Relaxed surfaces of WNb3 (P4/mmm)

Miller indices refer to the conventional cell with roughly a = 3.2 Å, c = 19.9 Å. A slab's termination, or an adsorbate's site, needn't be the most stable one. Unless it was free, the lattice is the bulk crystal's, which may come from another functional.

A (001) slab (9 Nb and 3 W atoms), relaxed in r2SCAN with the first 6 atoms held:
12
Lattice="3.2504 0 0 0 3.2504 0 0 0 32.8383" pbc="T T F"
Nb 1.625 1.625 12.426
Nb 0 0 14.109
W 1.625 1.625 15.712
W 0 0 17.261
W 1.625 1.625 18.81
Nb 0 0 20.413
Nb 0 0 7.548
Nb 1.625 1.625 9.043
Nb 0 0 10.707
Nb 1.625 1.625 22.132
Nb 0 0 23.797
Nb 1.625 1.625 25.287

A (001) slab (9 Nb and 3 W atoms), relaxed in r2SCAN with the first 6 atoms held:
12
Lattice="3.2504 0 0 0 3.2504 0 0 0 32.8433" pbc="T T F"
Nb 0 0 12.436
Nb 1.625 1.625 14.109
Nb 0 0 15.792
W 1.625 1.625 17.396
W 0 0 18.945
W 1.625 1.625 20.494
Nb 1.625 1.625 7.562
Nb 0 0 9.055
Nb 1.625 1.625 10.718
Nb 0 0 22.119
Nb 1.625 1.625 23.8
Nb 0 0 25.295

A (110) slab (45 Nb and 15 W atoms), relaxed in r2SCAN:
60
Lattice="4.5968 0 0 0 19.7419 0 0 0 23.9736" pbc="T T F"
Nb 0 3.068 7.407
Nb 2.298 4.772 7.402
Nb 0 6.462 7.408
Nb 2.298 8.171 7.399
Nb 0 9.871 7.382
Nb 2.298 11.571 7.399
Nb 0 13.28 7.408
Nb 2.298 14.97 7.402
Nb 0 16.674 7.407
W 0 0 7.633
W 2.298 1.499 7.57
W 2.298 18.243 7.57
Nb 0 4.857 9.643
Nb 2.298 6.527 9.626
Nb 0 8.198 9.615
Nb 2.298 9.871 9.616
Nb 0 11.544 9.615
Nb 2.298 13.215 9.626
Nb 0 14.885 9.643
W 0 1.574 9.737
Nb 2.298 3.187 9.691
Nb 2.298 16.554 9.691
W 0 18.168 9.737
W 2.298 0 9.767
W 0 0 11.987
W 2.298 1.585 11.987
Nb 0 3.217 11.987
Nb 2.298 4.912 11.987
Nb 0 6.567 11.987
Nb 2.298 8.215 11.987
Nb 0 9.871 11.987
Nb 2.298 11.527 11.987
Nb 0 13.175 11.987
Nb 2.298 14.83 11.987
Nb 0 16.525 11.987
W 2.298 18.157 11.987
W 2.298 0 14.207
W 0 1.574 14.236
W 0 18.168 14.236
Nb 2.298 3.187 14.283
Nb 0 4.857 14.33
Nb 2.298 6.527 14.348
Nb 2.298 13.215 14.348
Nb 0 14.885 14.33
Nb 2.298 16.554 14.283
Nb 0 8.198 14.358
Nb 2.298 9.871 14.358
Nb 0 11.544 14.358
W 0 0 16.341
W 2.298 1.499 16.404
W 2.298 18.243 16.404
Nb 0 3.068 16.567
Nb 2.298 4.772 16.572
Nb 0 6.462 16.566
Nb 2.298 8.171 16.574
Nb 0 9.871 16.591
Nb 2.298 11.571 16.574
Nb 0 13.28 16.566
Nb 2.298 14.97 16.572
Nb 0 16.674 16.567

A (106) slab (45 Nb and 15 W atoms), relaxed in r2SCAN:
60
Lattice="3.2504 0 0 0 27.7505 0 0 0 24.2233" pbc="T T F"
Nb 0 11.674 7.445
Nb 1.625 4.597 7.548
Nb 0 6.938 7.501
Nb 1.625 9.311 7.477
Nb 1.625 14.041 7.454
Nb 0 16.426 7.463
Nb 1.625 18.743 7.485
Nb 0 21.061 7.547
Nb 0 2.156 7.574
W 1.625 23.247 7.738
W 0 25.42 7.792
W 1.625 27.638 7.759
Nb 1.625 6.976 9.739
Nb 0 9.329 9.705
Nb 1.625 11.683 9.682
Nb 0 14.042 9.678
Nb 1.625 16.4 9.71
Nb 1.625 2.303 9.838
Nb 0 4.637 9.783
Nb 0 18.73 9.785
W 1.625 20.965 9.853
W 0 23.154 9.911
W 1.625 25.4 9.921
Nb 0 27.711 9.905
Nb 0 11.678 12.024
Nb 1.625 14.039 11.992
Nb 0 16.409 12.035
Nb 0 7.022 12.112
Nb 1.625 9.352 12.069
W 1.625 18.682 12.073
W 0 20.898 12.112
Nb 1.625 0.005 12.231
Nb 0 2.367 12.199
Nb 1.625 4.692 12.154
W 1.625 23.113 12.15
Nb 0 25.386 12.188
Nb 0 14.084 14.319
W 1.625 16.395 14.303
W 0 18.641 14.312
Nb 0 9.407 14.44
Nb 1.625 11.741 14.385
W 1.625 20.83 14.37
Nb 0 23.065 14.438
Nb 0 0.002 14.545
Nb 1.625 2.362 14.541
Nb 0 4.716 14.519
Nb 1.625 7.069 14.485
Nb 1.625 25.395 14.513
W 0 16.375 16.431
W 1.625 14.158 16.465
W 1.625 18.549 16.485
Nb 0 11.889 16.649
Nb 1.625 4.734 16.746
Nb 0 7.107 16.722
Nb 1.625 9.448 16.676
Nb 0 20.734 16.676
Nb 1.625 23.052 16.738
Nb 1.625 0.004 16.77
Nb 0 2.371 16.778
Nb 0 25.37 16.76

A (111) slab (45 Nb and 15 W atoms), relaxed in r2SCAN with the first 22 atoms held:
60
Lattice="4.5968 0 0 2.2984 19.8753 0 0 0 26.0002" pbc="T T F"
Nb 4.597 15.947 11.032
W 2.298 17.539 11.218
W 4.597 19.078 11.397
W 4.597 0.741 11.576
Nb 2.298 2.334 11.761
Nb 4.597 4.006 11.956
Nb 2.298 5.668 12.149
Nb 4.597 7.335 12.344
Nb 2.298 9.007 12.538
Nb 4.597 10.68 12.733
Nb 2.298 12.347 12.927
Nb 4.597 14.009 13.121
Nb 2.298 15.681 13.315
W 4.597 17.274 13.501
W 2.298 18.812 13.68
W 2.298 0.475 13.859
Nb 4.597 2.068 14.044
Nb 2.298 3.74 14.239
Nb 4.597 5.402 14.432
Nb 2.298 7.069 14.627
Nb 4.597 8.742 14.821
Nb 2.298 10.414 15.016
Nb 4.599 4.805 7.617
Nb 2.301 6.414 7.637
Nb 4.601 7.946 7.815
Nb 2.302 9.673 8.019
Nb 4.601 11.285 8.197
Nb 2.304 12.957 8.393
Nb 4.601 14.643 8.571
Nb 2.301 16.295 8.745
W 4.599 17.836 9.074
W 2.3 19.335 9.289
W 2.299 0.965 9.402
Nb 4.597 2.535 9.434
Nb 2.301 4.228 9.521
Nb 4.599 5.966 9.888
Nb 2.301 7.645 10.05
Nb 4.6 9.316 10.219
Nb 2.301 10.999 10.415
Nb 4.599 12.649 10.601
Nb 2.3 14.296 10.795
Nb 4.596 12.079 15.234
Nb 2.297 13.734 15.429
Nb 4.596 15.395 15.59
W 2.298 16.99 15.738
W 4.596 18.559 15.898
W 4.596 0.239 16.093
Nb 2.298 1.874 16.397
Nb 4.596 3.544 16.516
Nb 2.298 5.187 16.717
Nb 4.595 6.852 16.887
Nb 2.298 8.482 17.05
Nb 4.596 10.16 17.235
Nb 2.297 11.85 17.452
Nb 4.595 13.515 17.678
Nb 2.297 15.184 17.876
W 4.596 16.753 17.9
W 2.298 18.271 18.003
W 4.597 19.716 18.221
Nb 4.597 1.36 18.419

A (112) slab (45 Nb and 15 W atoms), relaxed in r2SCAN:
60
Lattice="4.5968 0 0 0 20.27 0 0 0 26.0179" pbc="T T F"
Nb 0 4.423 7.706
Nb 2.298 6.005 7.887
Nb 0 16.445 7.983
Nb 0 7.513 8.209
W 2.298 17.904 8.4
Nb 2.298 9.227 8.552
Nb 0 10.758 8.82
W 0 19.311 8.806
W 2.298 0.525 9.098
Nb 2.298 12.382 9.164
Nb 0 2.047 9.299
Nb 2.298 3.679 9.556
Nb 0 14.014 9.556
Nb 2.298 15.638 9.915
Nb 0 5.346 10.098
Nb 2.298 6.977 10.411
W 0 17.227 10.446
Nb 0 8.61 10.717
W 2.298 18.743 10.86
Nb 2.298 10.262 11.061
W 0 0.008 11.231
Nb 0 11.884 11.387
Nb 2.298 1.572 11.587
Nb 2.298 13.485 11.767
Nb 0 3.193 11.973
Nb 0 15.094 12.192
Nb 2.298 4.782 12.359
W 2.298 16.651 12.596
Nb 0 6.431 12.669
Nb 2.298 8.05 13.009
W 0 18.185 13.009
Nb 0 9.669 13.349
W 2.298 19.719 13.422
Nb 2.298 11.318 13.659
Nb 0 1.006 13.826
Nb 0 12.907 14.045
Nb 2.298 2.616 14.251
Nb 2.298 14.528 14.431
Nb 0 4.217 14.631
W 0 16.092 14.787
Nb 2.298 5.839 14.957
W 2.298 17.627 15.158
Nb 0 7.49 15.301
Nb 2.298 9.124 15.607
W 0 19.143 15.572
Nb 0 10.755 15.92
Nb 2.298 0.463 16.103
Nb 0 2.086 16.462
Nb 2.298 12.421 16.462
Nb 0 14.053 16.719
Nb 2.298 3.718 16.854
W 2.298 15.575 16.92
Nb 0 5.342 17.198
W 0 17.059 17.212
Nb 2.298 6.874 17.465
W 2.298 18.466 17.618
Nb 0 8.588 17.809
Nb 0 19.925 18.034
Nb 2.298 10.095 18.131
Nb 0 11.677 18.312

A (103) slab (72 Nb and 24 W atoms), relaxed in r2SCAN:
96
Lattice="3.2504 0 0 0 44.0378 0 0 0 26.4372" pbc="T T F"
Nb 0 8.85 7.692
Nb 0 16.318 7.684
Nb 0 38.413 7.674
Nb 1.625 36.241 8.134
Nb 1.625 6.711 8.25
Nb 1.625 14.143 8.153
Nb 1.625 28.752 8.197
W 1.625 21.042 8.371
W 1.625 43.152 8.452
Nb 0 26.578 8.692
Nb 0 11.979 8.839
Nb 0 34.049 8.751
Nb 0 4.532 8.896
W 0 19.108 8.985
W 0 41.205 9.029
Nb 1.625 24.381 9.394
Nb 1.625 31.886 9.377
Nb 1.625 2.394 9.533
Nb 1.625 9.672 9.631
W 1.625 16.979 9.689
W 1.625 39.059 9.686
Nb 0 29.549 10.123
Nb 0 22.008 10.182
Nb 0 0.033 10.288
Nb 0 7.44 10.427
Nb 0 14.829 10.385
Nb 0 36.903 10.36
Nb 1.625 27.273 10.863
W 1.625 19.791 11.041
Nb 1.625 34.667 11.002
Nb 1.625 5.201 11.14
Nb 1.625 12.636 11.085
W 1.625 41.846 11.096
Nb 0 25.046 11.582
Nb 0 32.5 11.642
Nb 0 3.019 11.784
Nb 0 10.441 11.849
W 0 17.678 11.819
W 0 39.722 11.832
Nb 1.625 22.812 12.369
Nb 1.625 30.283 12.366
Nb 1.625 0.808 12.511
W 1.625 15.569 12.546
W 1.625 37.598 12.519
Nb 1.625 8.186 12.651
Nb 0 28.029 13.09
Nb 0 20.569 13.15
Nb 0 35.41 13.221
Nb 0 42.589 13.216
Nb 0 5.932 13.347
Nb 0 13.392 13.287
Nb 1.625 25.775 13.786
W 1.625 18.392 13.891
Nb 1.625 33.153 13.927
W 1.625 40.401 13.918
Nb 1.625 3.678 14.071
Nb 1.625 11.149 14.068
W 0 16.284 14.618
Nb 0 23.521 14.588
W 0 38.277 14.605
Nb 0 30.942 14.653
Nb 0 1.461 14.795
Nb 0 8.916 14.855
Nb 1.625 28.76 15.297
W 1.625 36.153 15.341
W 1.625 14.17 15.396
Nb 1.625 21.325 15.352
Nb 1.625 43.332 15.435
Nb 1.625 6.688 15.575
Nb 0 26.521 16.01
Nb 0 19.133 16.052
Nb 0 33.928 16.149
Nb 0 41.096 16.077
Nb 0 4.412 16.314
Nb 0 11.954 16.255
W 1.625 16.982 16.748
Nb 1.625 24.29 16.806
W 1.625 38.941 16.752
Nb 1.625 31.568 16.904
Nb 1.625 9.58 17.043
Nb 1.625 2.075 17.06
W 0 36.794 17.408
W 0 14.853 17.452
Nb 0 29.429 17.541
Nb 0 21.982 17.599
Nb 0 7.384 17.745
Nb 0 43.95 17.686
W 1.625 34.847 17.985
W 1.625 12.919 18.066
Nb 1.625 5.209 18.24
Nb 1.625 27.25 18.187
Nb 1.625 19.818 18.284
Nb 1.625 41.758 18.304
Nb 0 25.111 18.745
Nb 0 17.644 18.754
Nb 0 39.586 18.763

A (216) slab (72 Nb and 24 W atoms), relaxed in r2SCAN:
96
Lattice="7.2681 0 0 -2.9073 21.5827 0 0 0 24.199" pbc="T T F"
Nb 3.473 5.703 7.512
Nb 5.704 7.6 7.489
Nb 0.582 9.397 7.478
Nb 2.732 11.226 7.517
Nb 1.373 3.812 7.576
Nb 4.985 13.1 7.55
Nb -0.112 14.861 7.561
Nb 2.075 16.668 7.627
Nb 4.322 18.702 7.611
W 4.272 0.513 7.808
W 6.461 2.124 7.775
W -0.786 20.433 7.784
Nb 0.713 6.418 8.647
Nb 2.884 8.254 8.642
Nb 5.779 4.581 8.735
Nb 5.055 10.091 8.654
Nb -0.02 11.911 8.668
Nb 2.184 13.741 8.695
Nb 4.38 15.593 8.747
Nb -0.7 17.421 8.749
Nb 1.48 19.24 8.783
W 1.451 1.124 8.926
W 3.606 2.833 8.869
W 3.639 21.003 8.866
Nb 5.038 7.034 9.976
Nb -0.061 8.854 9.99
Nb 2.118 10.67 10.012
Nb 4.321 12.496 10.028
W 0.714 3.466 10.12
Nb 2.862 5.217 10.056
Nb -0.761 14.322 10.068
Nb 1.431 16.151 10.088
Nb 3.643 17.989 10.087
W 3.663 0.009 10.208
W 5.827 1.744 10.199
Nb -1.427 19.814 10.174
W 5.085 4.061 11.395
Nb -0.024 5.826 11.362
Nb 2.141 7.656 11.371
Nb 4.31 9.456 11.405
Nb -0.77 11.286 11.442
W 0.736 0.623 11.496
W 2.913 2.343 11.465
Nb 1.429 13.109 11.459
Nb 3.617 14.936 11.484
Nb -1.465 16.766 11.506
Nb 0.731 18.583 11.539
Nb 2.912 20.425 11.519
W -0.005 2.944 12.734
W 2.171 4.664 12.703
Nb 4.356 6.444 12.68
Nb -0.731 8.286 12.66
Nb 1.465 10.103 12.693
Nb 3.651 11.933 12.715
Nb -1.429 13.76 12.74
W 5.091 1.226 12.804
Nb 0.77 15.584 12.757
Nb 2.958 17.414 12.794
Nb -2.141 19.214 12.828
Nb 0.024 21.043 12.837
W 4.349 3.542 14
W 6.512 5.277 13.991
Nb 1.427 7.055 14.025
Nb 0.045 0.07 14.143
W 2.193 1.82 14.079
Nb 3.625 8.88 14.112
Nb -1.431 10.718 14.111
Nb 0.761 12.547 14.131
Nb 2.947 14.374 14.171
Nb -2.118 16.2 14.187
Nb 0.061 18.016 14.209
Nb 2.23 19.835 14.223
W 6.569 2.454 15.33
W 1.457 4.163 15.273
W 3.629 5.866 15.333
Nb 5.788 7.629 15.416
Nb 0.7 9.448 15.45
Nb 4.396 0.706 15.464
Nb 2.888 11.277 15.452
Nb 5.085 13.128 15.504
Nb 0.02 14.958 15.531
Nb 2.213 16.778 15.545
Nb 4.384 18.615 15.557
Nb -0.713 20.452 15.552
W 3.714 3.163 16.424
W 5.904 4.774 16.391
W 0.786 6.436 16.415
Nb 1.535 1.475 16.623
Nb 2.946 8.168 16.588
Nb 5.193 10.201 16.572
Nb 0.112 12.008 16.638
Nb 2.283 13.769 16.649
Nb 4.536 15.643 16.682
Nb -0.582 17.473 16.721
Nb 1.564 19.27 16.71
Nb 3.795 21.166 16.687

A (111) slab (90 Nb and 30 W atoms), relaxed in r2SCAN:
120
Lattice="9.1936 0 0 2.2984 19.8753 0 0 0 26.1949" pbc="T T F"
Nb 9.208 10.198 7.559
Nb 2.265 11.692 7.733
Nb 6.947 11.697 7.734
Nb 9.202 13.288 7.806
Nb 4.6 13.377 7.864
Nb 2.288 14.939 8.009
Nb 6.916 14.936 8.01
Nb 4.6 16.612 8.193
Nb 9.196 16.614 8.207
W 2.304 18.15 8.538
W 6.892 18.15 8.539
W 4.598 19.627 8.777
W 9.194 19.628 8.777
W 4.593 1.241 8.888
W 9.197 1.245 8.887
Nb 2.295 2.825 8.899
Nb 6.897 2.823 8.899
Nb 4.596 4.491 9.063
Nb 9.191 4.494 9.068
Nb 6.878 6.145 9.227
Nb 2.314 6.176 9.244
Nb 4.603 7.771 9.368
Nb 9.18 7.923 9.393
Nb 2.272 9.5 9.563
Nb 6.925 9.499 9.558
Nb 4.607 11.15 9.742
Nb 9.197 11.256 9.911
Nb 2.314 12.879 10.071
Nb 6.892 12.887 10.068
Nb 4.599 14.544 10.247
Nb 9.2 14.552 10.244
Nb 2.303 16.207 10.454
Nb 6.897 16.208 10.455
W 4.598 17.801 10.678
W 9.195 17.801 10.679
W 2.3 19.358 10.897
W 6.895 19.356 10.897
W 2.296 1.048 11.055
W 6.896 1.046 11.052
Nb 4.597 2.648 11.19
Nb 9.191 2.655 11.189
Nb 2.293 4.313 11.324
Nb 6.898 4.313 11.327
Nb 4.598 5.959 11.484
Nb 9.187 6.007 11.459
Nb 2.322 7.64 11.663
Nb 6.866 7.645 11.67
Nb 4.601 9.264 11.857
Nb 9.185 9.292 11.957
Nb 2.345 10.898 12.178
Nb 6.856 10.914 12.174
Nb 4.594 12.534 12.383
Nb 9.207 12.539 12.38
Nb 2.307 14.185 12.537
Nb 6.893 14.187 12.54
Nb 4.598 15.877 12.718
Nb 9.196 15.878 12.723
W 2.299 17.501 12.908
W 6.896 17.503 12.908
W 4.597 19.076 13.098
W 9.194 19.08 13.097
W 4.596 0.778 13.287
W 9.193 0.779 13.287
Nb 2.296 2.402 13.472
Nb 6.894 2.404 13.477
Nb 4.599 4.093 13.655
Nb 9.185 4.095 13.658
Nb 2.285 5.741 13.815
Nb 6.898 5.746 13.812
Nb 4.636 7.366 14.021
Nb 9.147 7.383 14.017
Nb 2.307 8.989 14.238
Nb 6.891 9.017 14.337
Nb 4.626 10.636 14.525
Nb 9.17 10.64 14.532
Nb 2.305 12.273 14.736
Nb 6.894 12.322 14.71
Nb 4.594 13.967 14.868
Nb 9.199 13.967 14.87
Nb 2.301 15.625 15.006
Nb 6.895 15.633 15.005
W 4.596 17.235 15.143
W 9.196 17.233 15.14
W 2.297 18.798 15.298
W 6.895 18.799 15.298
W 2.297 0.48 15.516
W 6.894 0.48 15.517
Nb 4.595 2.073 15.74
Nb 9.189 2.074 15.741
Nb 6.893 3.737 15.947
Nb 2.292 3.729 15.951
Nb 4.6 5.393 16.127
Nb 9.178 5.401 16.124
Nb 2.295 7.025 16.284
Nb 6.885 7.131 16.453
Nb 4.567 8.782 16.637
Nb 9.22 8.781 16.632
Nb 2.312 10.358 16.801
Nb 6.889 10.509 16.827
Nb 4.614 12.136 16.967
Nb 9.178 12.105 16.95
Nb 2.301 13.786 17.127
Nb 6.896 13.789 17.132
Nb 4.595 15.457 17.296
Nb 9.197 15.456 17.296
W 2.295 17.036 17.307
W 6.899 17.039 17.307
W 4.597 18.528 17.418
W 9.193 18.529 17.418
W 4.6 0.13 17.656
W 9.188 0.13 17.656
Nb 2.296 1.666 17.988
Nb 6.892 1.668 18.001
Nb 4.576 3.344 18.185
Nb 9.204 3.342 18.186
Nb 6.892 4.903 18.331
Nb 2.29 4.993 18.389
Nb 4.545 6.583 18.461
Nb 9.227 6.589 18.462
Nb 2.284 8.083 18.636
